Relaxed crystal structures

ScGaO3 (C2/m), relaxed in r2SCANh:
{"group": "C2/m", "cell": {"a": 12.768, "b": 3.162, "c": 5.936, "beta": 102.29}, "sites": [["Ga", "4i", 0.0898, 0, 0.7903], ["Sc", "4i", 0.3447, 0, 0.6891], ["O", "4i", 0.1571, 0, 0.0945], ["O", "4i", 0.4881, 0, 0.2546], ["O", "4i", 0.8278, 0, 0.4318]]}
